Relaxed structures: MoSeTe on PdS2

In the stack, the two sheets are strained by up to about 3% to share a cell.

The stack (Mo15Pd10S20Se15Te15), relaxed in r2SCAN+rVV10:
75
Lattice="12.2418 0 0 0.3445 12.3156 0 0 0 22.2341" pbc="T T F"
S 5.905 0.801 7.026
S 10.622 1.524 6.992
S 1.081 3.268 7.03
S 5.781 3.986 7.006
S 8.489 5.736 7.002
S 0.952 6.445 7.019
S 3.662 8.205 6.984
S 8.367 8.914 7.007
S 11.085 10.656 7.015
S 3.539 11.382 7.014
Pd 3.708 1.229 7.674
Pd 7.41 2.458 7.651
Pd 11.12 3.689 7.66
Pd 2.583 4.926 7.67
Pd 6.294 6.157 7.654
Pd 9.99 7.39 7.659
Pd 1.466 8.614 7.656
Pd 5.165 9.854 7.656
Pd 8.886 11.077 7.654
Pd 0.344 12.314 7.663
S 9.061 0.934 8.255
S 1.506 1.655 8.291
S 4.23 3.407 8.296
S 8.907 4.12 8.256
S 11.621 5.865 8.28
S 4.088 6.603 8.254
S 6.804 8.333 8.275
S 11.504 9.051 8.285
S 1.978 10.783 8.278
S 6.685 11.503 8.278
Te 5.479 0.457 11.767
Te 8.762 1.27 11.791
Te 12.05 2.088 11.764
Te 3.101 2.904 11.776
Te 6.397 3.725 11.76
Te 9.694 4.549 11.784
Te 0.738 5.364 11.769
Te 4.016 6.175 11.787
Te 7.305 6.998 11.766
Te 10.588 7.825 11.766
Te 1.636 8.648 11.756
Te 4.92 9.474 11.751
Te 8.214 10.294 11.754
Te 11.499 11.122 11.752
Te 2.549 11.951 11.771
Mo 0.309 0.175 13.624
Mo 3.598 0.997 13.637
Mo 6.878 1.821 13.638
Mo 10.176 2.637 13.639
Mo 1.216 3.455 13.632
Mo 4.512 4.271 13.634
Mo 7.794 5.096 13.631
Mo 11.09 5.923 13.633
Mo 2.126 6.742 13.631
Mo 5.418 7.565 13.624
Mo 8.7 8.383 13.622
Mo 11.99 9.208 13.617
Mo 3.034 10.026 13.618
Mo 6.322 10.849 13.614
Mo 9.611 11.664 13.625
Se 5.486 0.435 15.242
Se 8.772 1.26 15.244
Se 12.062 2.08 15.244
Se 3.104 2.906 15.247
Se 6.396 3.729 15.249
Se 9.684 4.551 15.245
Se 0.731 5.368 15.245
Se 4.018 6.191 15.239
Se 7.302 7.011 15.238
Se 10.589 7.838 15.235
Se 1.633 8.658 15.233
Se 4.922 9.477 15.23
Se 8.207 10.294 15.232
Se 11.499 11.114 15.235
Se 2.54 11.933 15.238
